Relaxed structures from a DFT study of the reaction Ge (adatom) + Al (top layer) → Ge (top layer) + Al (adatom) (incorporation of an adatom) on clean AlN(10-10)

They can include metastable forms and reference structures, such as a clean host or a free molecule. Learned potentials proposed many of the starting structures, and made any amorphous part.

A slab (Al48GeH16N48), relaxed in r2SCAN+rVV10 with the first 48 atoms held:
113
Lattice="12.4152 0 0 0 9.9456 0 0 0 22.5" pbc="T T F"
H 0 4.48 6
H 3.104 4.48 6
H 6.208 4.48 6
H 9.311 4.48 6
H 0 9.453 6
H 3.104 9.453 6
H 6.208 9.453 6
H 9.311 9.453 6
H 0 2.213 6.542
H 3.104 2.213 6.542
H 6.208 2.213 6.542
H 9.311 2.213 6.542
H 0 7.186 6.542
H 3.104 7.186 6.542
H 6.208 7.186 6.542
H 9.311 7.186 6.542
Al 0 0 7.501
Al 3.104 0 7.501
Al 6.208 0 7.501
Al 9.311 0 7.501
N 0 1.898 7.501
N 3.104 1.898 7.501
N 6.208 1.898 7.501
N 9.311 1.898 7.501
Al 0 4.973 7.501
Al 3.104 4.973 7.501
Al 6.208 4.973 7.501
Al 9.311 4.973 7.501
N 0 6.871 7.501
N 3.104 6.871 7.501
N 6.208 6.871 7.501
N 9.311 6.871 7.501
Al 1.552 2.486 8.397
Al 4.656 2.486 8.397
Al 7.76 2.486 8.397
Al 10.863 2.486 8.397
N 1.552 4.385 8.397
N 4.656 4.385 8.397
N 7.76 4.385 8.397
N 10.863 4.385 8.397
Al 1.552 7.459 8.397
Al 4.656 7.459 8.397
Al 7.76 7.459 8.397
Al 10.863 7.459 8.397
N 1.552 9.357 8.397
N 4.656 9.357 8.397
N 7.76 9.357 8.397
N 10.863 9.357 8.397
N 1.562 1.885 10.198
N 4.645 1.874 10.159
N 7.771 1.874 10.159
N 10.854 1.885 10.198
Al 1.556 4.93 10.211
Al 4.64 4.942 10.173
Al 7.775 4.942 10.173
Al 10.859 4.93 10.212
N 1.555 6.845 10.186
N 4.648 6.846 10.174
N 7.767 6.846 10.173
N 10.86 6.845 10.186
Al 1.554 9.916 10.202
Al 4.651 9.916 10.19
Al 7.764 9.916 10.19
Al 10.862 9.916 10.202
Al 6.207 2.463 11.009
N 6.208 4.358 11.01
Al 6.208 7.469 11.015
Al 0 2.481 11.064
Al 3.131 2.474 11.09
Al 9.285 2.474 11.088
N 0 4.366 11.107
N 3.123 4.365 11.117
N 9.292 4.365 11.118
Al 0 7.452 11.055
Al 3.106 7.458 11.058
Al 9.309 7.458 11.058
N 0 9.34 11.091
N 3.105 9.345 11.096
N 6.208 9.33 11.053
N 9.31 9.344 11.096
N 6.207 1.816 12.741
Al 6.208 4.958 12.761
N 6.208 6.833 12.831
N 0 1.859 12.906
N 3.155 1.875 12.945
N 9.261 1.875 12.943
N 0 6.82 12.897
N 3.119 6.812 12.903
N 9.296 6.812 12.904
Al 6.207 9.895 12.909
Al 0 4.917 12.985
Al 3.126 4.911 12.982
Al 9.288 4.911 12.984
Al 0 9.898 12.966
Al 3.114 9.913 12.974
Al 9.301 9.912 12.973
Al 1.559 7.562 13.535
Al 4.672 7.57 13.533
Al 7.743 7.571 13.533
Al 10.856 7.562 13.535
Al 1.572 2.583 13.552
Al 10.844 2.583 13.552
Al 4.781 2.49 13.698
Al 7.636 2.491 13.69
N 1.57 4.338 13.748
N 4.753 4.328 13.706
N 7.661 4.326 13.71
N 10.845 4.338 13.749
N 1.557 9.313 13.724
N 4.67 9.316 13.713
N 7.745 9.318 13.714
N 10.858 9.313 13.724
Ge 6.192 4.199 15.351

A slab (Al48GeH16N48), relaxed in r2SCAN+rVV10 with the first 48 atoms held:
113
Lattice="12.4152 0 0 0 9.9456 0 0 0 22.5" pbc="T T F"
H 0 4.48 6
H 3.104 4.48 6
H 6.208 4.48 6
H 9.311 4.48 6
H 0 9.453 6
H 3.104 9.453 6
H 6.208 9.453 6
H 9.311 9.453 6
H 0 2.213 6.542
H 3.104 2.213 6.542
H 6.208 2.213 6.542
H 9.311 2.213 6.542
H 0 7.186 6.542
H 3.104 7.186 6.542
H 6.208 7.186 6.542
H 9.311 7.186 6.542
Al 0 0 7.501
Al 3.104 0 7.501
Al 6.208 0 7.501
Al 9.311 0 7.501
N 0 1.898 7.501
N 3.104 1.898 7.501
N 6.208 1.898 7.501
N 9.311 1.898 7.501
Al 0 4.973 7.501
Al 3.104 4.973 7.501
Al 6.208 4.973 7.501
Al 9.311 4.973 7.501
N 0 6.871 7.501
N 3.104 6.871 7.501
N 6.208 6.871 7.501
N 9.311 6.871 7.501
Al 1.552 2.486 8.397
Al 4.656 2.486 8.397
Al 7.76 2.486 8.397
Al 10.863 2.486 8.397
N 1.552 4.385 8.397
N 4.656 4.385 8.397
N 7.76 4.385 8.397
N 10.863 4.385 8.397
Al 1.552 7.459 8.397
Al 4.656 7.459 8.397
Al 7.76 7.459 8.397
Al 10.863 7.459 8.397
N 1.552 9.357 8.397
N 4.656 9.357 8.397
N 7.76 9.357 8.397
N 10.863 9.357 8.397
N 1.542 1.885 10.198
N 4.666 1.885 10.198
N 7.748 1.874 10.159
N 10.874 1.874 10.159
Al 1.547 4.93 10.212
Al 4.66 4.93 10.212
Al 7.744 4.942 10.173
Al 10.879 4.942 10.173
N 1.549 6.845 10.186
N 4.659 6.845 10.186
N 7.752 6.846 10.174
N 10.871 6.846 10.174
Al 1.55 9.916 10.202
Al 4.657 9.916 10.202
Al 7.755 9.916 10.19
Al 10.868 9.916 10.19
Al 9.311 2.463 11.009
N 9.311 4.358 11.01
Al 9.311 7.468 11.014
Al 3.104 2.481 11.065
Al 6.235 2.474 11.09
Al 12.388 2.474 11.089
N 3.104 4.366 11.107
N 6.227 4.365 11.118
N 12.396 4.365 11.118
Al 3.104 7.452 11.055
Al 6.21 7.458 11.058
Al 12.413 7.458 11.058
N -0.001 9.344 11.096
N 3.104 9.34 11.091
N 6.209 9.344 11.096
N 9.311 9.33 11.053
N 9.311 1.816 12.741
Al 9.312 4.958 12.761
N 9.312 6.833 12.832
N 3.104 1.859 12.906
N 6.259 1.875 12.944
N 12.364 1.875 12.944
N 3.104 6.82 12.897
N 6.223 6.812 12.903
N 12.4 6.812 12.904
Al 9.311 9.895 12.909
Al 3.104 4.917 12.985
Al 6.23 4.911 12.983
Al 12.392 4.911 12.984
Al 3.104 9.898 12.966
Al 6.218 9.913 12.974
Al 12.405 9.913 12.974
Al 1.545 7.562 13.536
Al 4.663 7.562 13.535
Al 7.775 7.57 13.533
Al 10.847 7.571 13.533
Al 1.532 2.582 13.552
Al 4.676 2.582 13.553
Al 7.885 2.49 13.698
Al 10.738 2.491 13.692
N 1.534 4.338 13.749
N 4.674 4.338 13.748
N 7.858 4.328 13.707
N 10.764 4.326 13.711
N 1.546 9.313 13.724
N 4.661 9.313 13.724
N 7.774 9.317 13.713
N 10.849 9.318 13.714
Ge 9.302 4.199 15.35

A slab (Al48GeH16N48), relaxed in r2SCAN+rVV10 with the first 48 atoms held:
113
Lattice="12.4152 0 0 0 9.9456 0 0 0 22.5" pbc="T T F"
H 0 4.48 6
H 3.104 4.48 6
H 6.208 4.48 6
H 9.311 4.48 6
H 0 9.453 6
H 3.104 9.453 6
H 6.208 9.453 6
H 9.311 9.453 6
H 0 2.213 6.542
H 3.104 2.213 6.542
H 6.208 2.213 6.542
H 9.311 2.213 6.542
H 0 7.186 6.542
H 3.104 7.186 6.542
H 6.208 7.186 6.542
H 9.311 7.186 6.542
Al 0 0 7.501
Al 3.104 0 7.501
Al 6.208 0 7.501
Al 9.311 0 7.501
N 0 1.898 7.501
N 3.104 1.898 7.501
N 6.208 1.898 7.501
N 9.311 1.898 7.501
Al 0 4.973 7.501
Al 3.104 4.973 7.501
Al 6.208 4.973 7.501
Al 9.311 4.973 7.501
N 0 6.871 7.501
N 3.104 6.871 7.501
N 6.208 6.871 7.501
N 9.311 6.871 7.501
Al 1.552 2.486 8.397
Al 4.656 2.486 8.397
Al 7.76 2.486 8.397
Al 10.863 2.486 8.397
N 1.552 4.385 8.397
N 4.656 4.385 8.397
N 7.76 4.385 8.397
N 10.863 4.385 8.397
Al 1.552 7.459 8.397
Al 4.656 7.459 8.397
Al 7.76 7.459 8.397
Al 10.863 7.459 8.397
N 1.552 9.357 8.397
N 4.656 9.357 8.397
N 7.76 9.357 8.397
N 10.863 9.357 8.397
N 1.561 1.878 10.18
N 4.656 1.875 10.171
N 7.751 1.878 10.18
N 10.863 1.875 10.181
Al 1.553 4.933 10.198
Al 4.656 4.935 10.196
Al 7.758 4.933 10.198
Al 10.863 4.935 10.198
N 1.55 6.848 10.179
N 4.656 6.846 10.175
N 7.761 6.848 10.179
N 10.863 6.85 10.18
Al 1.551 9.918 10.191
Al 4.656 9.921 10.182
Al 7.761 9.918 10.192
Al 10.863 9.912 10.202
Al 3.105 7.434 11.043
Al 6.206 7.435 11.043
Al 0.001 7.456 11.047
Al 9.311 7.456 11.047
Al 0.006 2.479 11.051
Al 3.125 2.496 11.07
Al 6.187 2.496 11.07
Al 9.306 2.479 11.05
N 0 4.365 11.087
N 3.106 4.379 11.085
N 6.206 4.379 11.086
N 9.312 4.365 11.087
N 0.006 9.341 11.097
N 3.113 9.323 11.079
N 6.198 9.323 11.08
N 9.306 9.341 11.097
N 0.001 1.852 12.892
N 3.106 1.86 12.86
N 6.205 1.86 12.861
N 9.311 1.852 12.892
N 0.004 6.828 12.882
N 3.111 6.824 12.89
N 6.201 6.824 12.889
N 9.308 6.828 12.882
Al 3.062 9.938 12.878
Al 6.25 9.938 12.879
Al 0.005 4.923 12.957
Al 3.131 4.888 12.972
Al 6.181 4.888 12.971
Al 9.307 4.923 12.957
Al 0 9.9 12.973
Al 9.311 9.9 12.974
Al 1.567 2.594 13.522
Al 7.744 2.594 13.522
Al 10.863 2.6 13.53
Al 1.555 7.555 13.531
Al 7.756 7.555 13.531
Al 10.863 7.557 13.529
Al 4.656 7.508 13.555
N 1.554 4.345 13.722
N 4.656 4.302 13.744
N 7.758 4.345 13.722
N 10.863 4.351 13.723
N 1.575 9.312 13.735
N 4.656 9.322 13.731
N 7.736 9.311 13.735
N 10.863 9.307 13.737
Al 4.655 2.479 13.859
Ge 4.651 0.274 15.5

A slab (Al48GeH16N48), relaxed in r2SCAN+rVV10 with the first 48 atoms held:
113
Lattice="12.4152 0 0 0 9.9456 0 0 0 22.5" pbc="T T F"
H 0 4.48 6
H 3.104 4.48 6
H 6.208 4.48 6
H 9.311 4.48 6
H 0 9.453 6
H 3.104 9.453 6
H 6.208 9.453 6
H 9.311 9.453 6
H 0 2.213 6.542
H 3.104 2.213 6.542
H 6.208 2.213 6.542
H 9.311 2.213 6.542
H 0 7.186 6.542
H 3.104 7.186 6.542
H 6.208 7.186 6.542
H 9.311 7.186 6.542
Al 0 0 7.501
Al 3.104 0 7.501
Al 6.208 0 7.501
Al 9.311 0 7.501
N 0 1.898 7.501
N 3.104 1.898 7.501
N 6.208 1.898 7.501
N 9.311 1.898 7.501
Al 0 4.973 7.501
Al 3.104 4.973 7.501
Al 6.208 4.973 7.501
Al 9.311 4.973 7.501
N 0 6.871 7.501
N 3.104 6.871 7.501
N 6.208 6.871 7.501
N 9.311 6.871 7.501
Al 1.552 2.486 8.397
Al 4.656 2.486 8.397
Al 7.76 2.486 8.397
Al 10.863 2.486 8.397
N 1.552 4.385 8.397
N 4.656 4.385 8.397
N 7.76 4.385 8.397
N 10.863 4.385 8.397
Al 1.552 7.459 8.397
Al 4.656 7.459 8.397
Al 7.76 7.459 8.397
Al 10.863 7.459 8.397
N 1.552 9.357 8.397
N 4.656 9.357 8.397
N 7.76 9.357 8.397
N 10.863 9.357 8.397
N 1.564 1.879 10.183
N 4.656 1.875 10.172
N 7.748 1.879 10.183
N 10.863 1.875 10.181
Al 1.551 4.933 10.195
Al 4.656 4.936 10.192
Al 7.761 4.933 10.195
Al 10.863 4.934 10.198
N 1.551 6.848 10.178
N 4.656 6.847 10.175
N 7.761 6.848 10.178
N 10.863 6.849 10.18
Al 1.553 9.918 10.194
Al 4.656 9.922 10.184
Al 7.759 9.918 10.194
Al 10.863 9.912 10.2
Al 0.006 2.478 11.05
Al 9.305 2.478 11.05
Al 3.104 7.441 11.04
Al 6.207 7.441 11.04
Al 0 7.455 11.047
Al 9.311 7.455 11.047
Al 3.13 2.492 11.077
Al 6.181 2.492 11.077
N 0 4.364 11.087
N 3.105 4.376 11.079
N 6.207 4.376 11.079
N 9.311 4.364 11.087
N 0.005 9.34 11.093
N 3.115 9.328 11.086
N 6.196 9.328 11.086
N 9.307 9.34 11.093
N 0 1.848 12.89
N 9.312 1.848 12.89
N 3.108 1.863 12.872
N 6.204 1.863 12.872
Al 3.11 4.894 12.942
Al 6.202 4.894 12.941
N 0.003 6.823 12.881
N 3.11 6.82 12.882
N 6.201 6.82 12.882
N 9.309 6.823 12.881
Al 3.07 9.933 12.899
Al 6.241 9.933 12.899
Al 0.002 4.92 12.957
Al 9.309 4.92 12.957
Al 0.001 9.895 12.969
Al 9.311 9.895 12.969
Al 1.56 2.59 13.526
Al 7.751 2.59 13.526
Al 10.863 2.594 13.531
Al 4.656 7.512 13.54
Al 1.554 7.552 13.529
Al 7.757 7.551 13.529
Al 10.863 7.555 13.53
N 1.555 4.341 13.721
N 4.656 4.328 13.704
N 7.757 4.342 13.72
N 10.863 4.344 13.724
N 1.57 9.305 13.728
N 7.741 9.305 13.728
N 10.863 9.304 13.732
N 4.655 9.317 13.764
Ge 4.655 2.514 14.078
Al 4.651 9.926 15.584

A slab (Al48GeH16N48), relaxed in r2SCAN+rVV10 with the first 48 atoms held:
113
Lattice="12.4152 0 0 0 9.9456 0 0 0 22.5" pbc="T T F"
H 0 4.48 6
H 3.104 4.48 6
H 6.208 4.48 6
H 9.311 4.48 6
H 0 9.453 6
H 3.104 9.453 6
H 6.208 9.453 6
H 9.311 9.453 6
H 0 2.213 6.542
H 3.104 2.213 6.542
H 6.208 2.213 6.542
H 9.311 2.213 6.542
H 0 7.186 6.542
H 3.104 7.186 6.542
H 6.208 7.186 6.542
H 9.311 7.186 6.542
Al 0 0 7.501
Al 3.104 0 7.501
Al 6.208 0 7.501
Al 9.311 0 7.501
N 0 1.898 7.501
N 3.104 1.898 7.501
N 6.208 1.898 7.501
N 9.311 1.898 7.501
Al 0 4.973 7.501
Al 3.104 4.973 7.501
Al 6.208 4.973 7.501
Al 9.311 4.973 7.501
N 0 6.871 7.501
N 3.104 6.871 7.501
N 6.208 6.871 7.501
N 9.311 6.871 7.501
Al 1.552 2.486 8.397
Al 4.656 2.486 8.397
Al 7.76 2.486 8.397
Al 10.863 2.486 8.397
N 1.552 4.385 8.397
N 4.656 4.385 8.397
N 7.76 4.385 8.397
N 10.863 4.385 8.397
Al 1.552 7.459 8.397
Al 4.656 7.459 8.397
Al 7.76 7.459 8.397
Al 10.863 7.459 8.397
N 1.552 9.357 8.397
N 4.656 9.357 8.397
N 7.76 9.357 8.397
N 10.863 9.357 8.397
N 1.563 1.881 10.186
N 4.656 1.871 10.167
N 7.748 1.881 10.186
N 10.863 1.878 10.183
Al 1.548 4.935 10.189
Al 4.656 4.944 10.179
Al 7.763 4.935 10.189
Al 10.863 4.935 10.203
N 1.555 6.846 10.18
N 4.656 6.85 10.176
N 7.757 6.846 10.18
N 10.863 6.846 10.182
Al 1.553 9.916 10.196
Al 4.656 9.914 10.194
Al 7.759 9.917 10.196
Al 10.863 9.91 10.197
Al 0.002 7.453 11.05
Al 3.108 7.466 11.047
Al 6.203 7.465 11.047
Al 9.309 7.453 11.05
Al 0.007 2.479 11.051
Al 3.135 2.47 11.073
Al 6.177 2.47 11.073
Al 9.304 2.479 11.05
N 0.004 4.365 11.097
N 3.111 4.359 11.065
N 6.201 4.359 11.065
N 9.307 4.365 11.097
N 0.001 9.338 11.086
N 3.103 9.344 11.083
N 6.209 9.344 11.083
N 9.311 9.338 11.086
N 0.007 1.852 12.888
N 3.136 1.868 12.889
N 6.175 1.868 12.889
N 9.305 1.852 12.888
Al 3.075 4.913 12.868
Al 6.237 4.913 12.869
N 0.003 6.818 12.89
N 3.105 6.809 12.874
N 6.207 6.809 12.874
N 9.308 6.818 12.89
Al 0.004 4.917 12.973
Al 9.308 4.917 12.973
Al 0.003 9.894 12.958
Al 3.11 9.904 12.955
Al 6.201 9.904 12.955
Al 9.309 9.894 12.958
Al 1.571 2.572 13.535
Al 7.741 2.572 13.535
Al 10.863 2.583 13.53
Al 1.559 7.563 13.528
Al 7.752 7.563 13.528
Al 10.863 7.562 13.53
Al 4.656 7.545 13.568
N 1.576 4.33 13.732
N 7.736 4.33 13.733
N 10.863 4.333 13.737
N 4.656 4.367 13.688
N 1.557 9.312 13.718
N 4.656 9.294 13.696
N 7.754 9.312 13.718
N 10.863 9.312 13.722
Ge 4.655 2.372 14.088
Al 4.654 4.836 15.473

A slab (Al48GeH16N48), relaxed in r2SCAN+rVV10 with the first 48 atoms held:
113
Lattice="12.4152 0 0 0 9.9456 0 0 0 22.5" pbc="T T F"
H 0 4.48 6
H 3.104 4.48 6
H 6.208 4.48 6
H 9.311 4.48 6
H 0 9.453 6
H 3.104 9.453 6
H 6.208 9.453 6
H 9.311 9.453 6
H 0 2.213 6.542
H 3.104 2.213 6.542
H 6.208 2.213 6.542
H 9.311 2.213 6.542
H 0 7.186 6.542
H 3.104 7.186 6.542
H 6.208 7.186 6.542
H 9.311 7.186 6.542
Al 0 0 7.501
Al 3.104 0 7.501
Al 6.208 0 7.501
Al 9.311 0 7.501
N 0 1.898 7.501
N 3.104 1.898 7.501
N 6.208 1.898 7.501
N 9.311 1.898 7.501
Al 0 4.973 7.501
Al 3.104 4.973 7.501
Al 6.208 4.973 7.501
Al 9.311 4.973 7.501
N 0 6.871 7.501
N 3.104 6.871 7.501
N 6.208 6.871 7.501
N 9.311 6.871 7.501
Al 1.552 2.486 8.397
Al 4.656 2.486 8.397
Al 7.76 2.486 8.397
Al 10.863 2.486 8.397
N 1.552 4.385 8.397
N 4.656 4.385 8.397
N 7.76 4.385 8.397
N 10.863 4.385 8.397
Al 1.552 7.459 8.397
Al 4.656 7.459 8.397
Al 7.76 7.459 8.397
Al 10.863 7.459 8.397
N 1.552 9.357 8.397
N 4.656 9.357 8.397
N 7.76 9.357 8.397
N 10.863 9.357 8.397
N 1.567 1.876 10.191
N 4.654 1.873 10.169
N 7.759 1.881 10.173
N 10.862 1.873 10.19
Al 1.554 4.931 10.197
Al 4.647 4.936 10.188
Al 7.764 4.936 10.186
Al 10.865 4.937 10.199
N 4.645 6.846 10.164
N 7.77 6.846 10.165
N 1.553 6.852 10.184
N 10.857 6.855 10.189
Al 1.562 9.915 10.218
Al 4.639 9.924 10.174
Al 7.769 9.928 10.173
Al 10.859 9.908 10.215
N 6.209 4.372 11.048
Al 6.206 7.433 11.006
N 6.208 9.322 11.022
Al 0.012 2.475 11.059
Al 3.137 2.474 11.11
Al 6.183 2.503 11.051
Al 9.305 2.478 11.057
N 3.103 4.364 11.078
N 9.311 4.367 11.092
N 12.414 4.364 11.087
Al 0.001 7.455 11.054
Al 3.11 7.454 11.057
Al 9.299 7.455 11.059
N -0.001 9.339 11.109
N 3.13 9.34 11.132
N 9.282 9.343 11.132
Al 6.193 0.03 12.75
N 6.224 1.878 12.826
N 6.214 6.796 12.784
N 9.296 1.842 12.916
N 12.414 1.847 12.906
N 3.132 1.856 12.92
Al 3.102 4.9 12.933
Al 6.199 4.896 12.893
N 3.109 6.824 12.887
N 9.29 6.85 12.906
N 12.411 6.828 12.891
Al 0.004 4.919 12.96
Al 9.31 4.933 12.955
Al 0.002 9.895 12.991
Al 3.136 9.922 13.014
Al 9.276 9.895 13.005
Al 1.574 2.578 13.544
Al 7.735 2.621 13.512
Al 10.861 2.595 13.537
Al 1.558 7.553 13.536
Al 10.861 7.56 13.542
Al 4.692 7.414 13.581
Al 7.705 7.459 13.596
N 1.553 4.334 13.72
N 10.858 4.347 13.721
N 4.661 4.387 13.686
N 7.75 4.371 13.707
N 1.574 9.302 13.753
N 4.782 9.255 13.776
N 7.615 9.303 13.814
N 10.837 9.311 13.755
Ge 4.682 2.588 14.183
Al 6.145 9.096 15.174

A slab (Al48GeH16N48), relaxed in r2SCAN+rVV10 with the first 48 atoms held:
113
Lattice="12.4152 0 0 0 9.9456 0 0 0 22.5" pbc="T T F"
H 0 4.48 6
H 3.104 4.48 6
H 6.208 4.48 6
H 9.311 4.48 6
H 0 9.453 6
H 3.104 9.453 6
H 6.208 9.453 6
H 9.311 9.453 6
H 0 2.213 6.542
H 3.104 2.213 6.542
H 6.208 2.213 6.542
H 9.311 2.213 6.542
H 0 7.186 6.542
H 3.104 7.186 6.542
H 6.208 7.186 6.542
H 9.311 7.186 6.542
Al 0 0 7.501
Al 3.104 0 7.501
Al 6.208 0 7.501
Al 9.311 0 7.501
N 0 1.898 7.501
N 3.104 1.898 7.501
N 6.208 1.898 7.501
N 9.311 1.898 7.501
Al 0 4.973 7.501
Al 3.104 4.973 7.501
Al 6.208 4.973 7.501
Al 9.311 4.973 7.501
N 0 6.871 7.501
N 3.104 6.871 7.501
N 6.208 6.871 7.501
N 9.311 6.871 7.501
Al 1.552 2.486 8.397
Al 4.656 2.486 8.397
Al 7.76 2.486 8.397
Al 10.863 2.486 8.397
N 1.552 4.385 8.397
N 4.656 4.385 8.397
N 7.76 4.385 8.397
N 10.863 4.385 8.397
Al 1.552 7.459 8.397
Al 4.656 7.459 8.397
Al 7.76 7.459 8.397
Al 10.863 7.459 8.397
N 1.552 9.357 8.397
N 4.656 9.357 8.397
N 7.76 9.357 8.397
N 10.863 9.357 8.397
N 1.55 1.875 10.174
N 4.669 1.866 10.16
N 7.745 1.887 10.192
N 10.864 1.883 10.188
Al 1.535 4.944 10.165
Al 4.676 4.946 10.165
Al 7.753 4.932 10.213
Al 10.867 4.935 10.216
N 1.549 6.848 10.174
N 4.656 6.85 10.174
N 7.755 6.845 10.187
N 10.87 6.846 10.191
Al 1.547 9.916 10.191
Al 4.666 9.913 10.191
Al 7.755 9.918 10.201
Al 10.862 9.911 10.2
Al 3.134 2.436 11.041
N 3.103 4.326 10.976
Al 3.104 7.488 11.021
Al 0.009 2.48 11.053
Al 6.173 2.478 11.096
Al 9.301 2.482 11.059
N 0.028 4.37 11.133
N 6.183 4.368 11.115
N 9.313 4.367 11.109
Al 0.009 7.455 11.067
Al 6.201 7.458 11.069
Al 9.309 7.452 11.059
N 0 9.342 11.092
N 6.209 9.343 11.092
N 9.311 9.34 11.088
N 3.103 9.356 11.066
Al 3.11 4.915 12.689
N 3.134 1.865 12.843
N 3.087 6.801 12.808
N 0.02 1.876 12.9
N 6.163 1.883 12.912
N 9.306 1.858 12.897
N 0.026 6.819 12.924
N 6.194 6.805 12.902
N 9.313 6.823 12.903
Al 3.118 9.91 12.941
Al 0.03 4.929 13.013
Al 6.176 4.908 12.979
Al 9.307 4.92 12.99
Al 0.011 9.9 12.961
Al 6.187 9.91 12.973
Al 9.306 9.897 12.962
Al 1.604 2.552 13.521
Al 10.863 2.587 13.54
Al 7.745 7.562 13.538
Al 10.87 7.568 13.543
Al 7.735 2.577 13.551
Al 4.626 7.519 13.576
Al 1.588 7.568 13.577
N 7.737 4.333 13.745
N 1.566 9.325 13.711
N 4.642 9.27 13.686
N 7.751 9.314 13.718
N 10.869 9.321 13.718
N 1.696 4.347 13.809
N 10.885 4.338 13.754
N 4.532 4.417 13.757
Ge 4.623 2.422 14.134
Al 3.264 4.929 15.203

A slab (Al48GeH16N48), relaxed in r2SCAN+rVV10 with the first 48 atoms held:
113
Lattice="12.4152 0 0 0 9.9456 0 0 0 22.5" pbc="T T F"
H 0 4.48 6
H 3.104 4.48 6
H 6.208 4.48 6
H 9.311 4.48 6
H 0 9.453 6
H 3.104 9.453 6
H 6.208 9.453 6
H 9.311 9.453 6
H 0 2.213 6.542
H 3.104 2.213 6.542
H 6.208 2.213 6.542
H 9.311 2.213 6.542
H 0 7.186 6.542
H 3.104 7.186 6.542
H 6.208 7.186 6.542
H 9.311 7.186 6.542
Al 0 0 7.501
Al 3.104 0 7.501
Al 6.208 0 7.501
Al 9.311 0 7.501
N 0 1.898 7.501
N 3.104 1.898 7.501
N 6.208 1.898 7.501
N 9.311 1.898 7.501
Al 0 4.973 7.501
Al 3.104 4.973 7.501
Al 6.208 4.973 7.501
Al 9.311 4.973 7.501
N 0 6.871 7.501
N 3.104 6.871 7.501
N 6.208 6.871 7.501
N 9.311 6.871 7.501
Al 1.552 2.486 8.397
Al 4.656 2.486 8.397
Al 7.76 2.486 8.397
Al 10.863 2.486 8.397
N 1.552 4.385 8.397
N 4.656 4.385 8.397
N 7.76 4.385 8.397
N 10.863 4.385 8.397
Al 1.552 7.459 8.397
Al 4.656 7.459 8.397
Al 7.76 7.459 8.397
Al 10.863 7.459 8.397
N 1.552 9.357 8.397
N 4.656 9.357 8.397
N 7.76 9.357 8.397
N 10.863 9.357 8.397
N 1.556 1.882 10.178
N 4.646 1.872 10.179
N 7.749 1.879 10.185
N 10.868 1.876 10.187
Al 1.554 4.93 10.19
Al 4.663 4.928 10.194
Al 7.756 4.929 10.196
Al 10.858 4.934 10.194
N 1.549 6.846 10.173
N 4.662 6.845 10.17
N 7.762 6.847 10.174
N 10.862 6.851 10.177
Al 1.556 9.932 10.181
Al 4.668 9.92 10.19
Al 7.752 9.92 10.207
Al 10.859 9.917 10.198
Al 3.112 7.438 11.02
Al 12.413 7.449 11.027
Al 6.212 7.456 11.044
Al 9.306 7.456 11.043
Al 0.013 2.488 11.054
Al 3.12 2.486 11.095
Al 6.176 2.473 11.104
Al 9.3 2.477 11.055
N 3.102 4.369 11.07
N 6.209 4.361 11.075
N 9.313 4.364 11.087
N 12.414 4.372 11.084
N 0.02 9.338 11.104
N 3.093 9.325 11.075
N 6.201 9.339 11.104
N 9.317 9.341 11.1
N 3.108 6.818 12.844
N 0.007 1.857 12.905
N 3.058 1.85 12.883
N 6.198 1.864 12.901
N 9.317 1.852 12.9
Al 3.12 4.899 12.919
Al 6.207 4.893 12.933
Al 12.41 4.93 12.942
N 6.221 6.805 12.859
N 9.311 6.825 12.874
N 12.409 6.845 12.867
Al 3.187 9.93 12.861
Al 12.378 9.914 12.922
Al 9.303 4.921 12.955
Al 6.198 9.929 13.003
Al 9.302 9.9 12.98
Al 7.742 2.585 13.539
Al 10.86 2.607 13.534
Al 1.566 7.478 13.496
Al 4.67 7.51 13.509
Al 7.752 7.552 13.522
Al 10.85 7.56 13.52
Al 1.562 2.632 13.607
N 7.762 4.34 13.725
N 1.552 4.399 13.714
N 4.655 4.371 13.695
N 10.866 4.358 13.723
N 4.632 9.259 13.728
N 7.757 9.298 13.744
N 10.878 9.31 13.748
N 1.579 9.274 13.821
Ge 4.662 2.572 14.206
Al 1.834 0.363 15.324
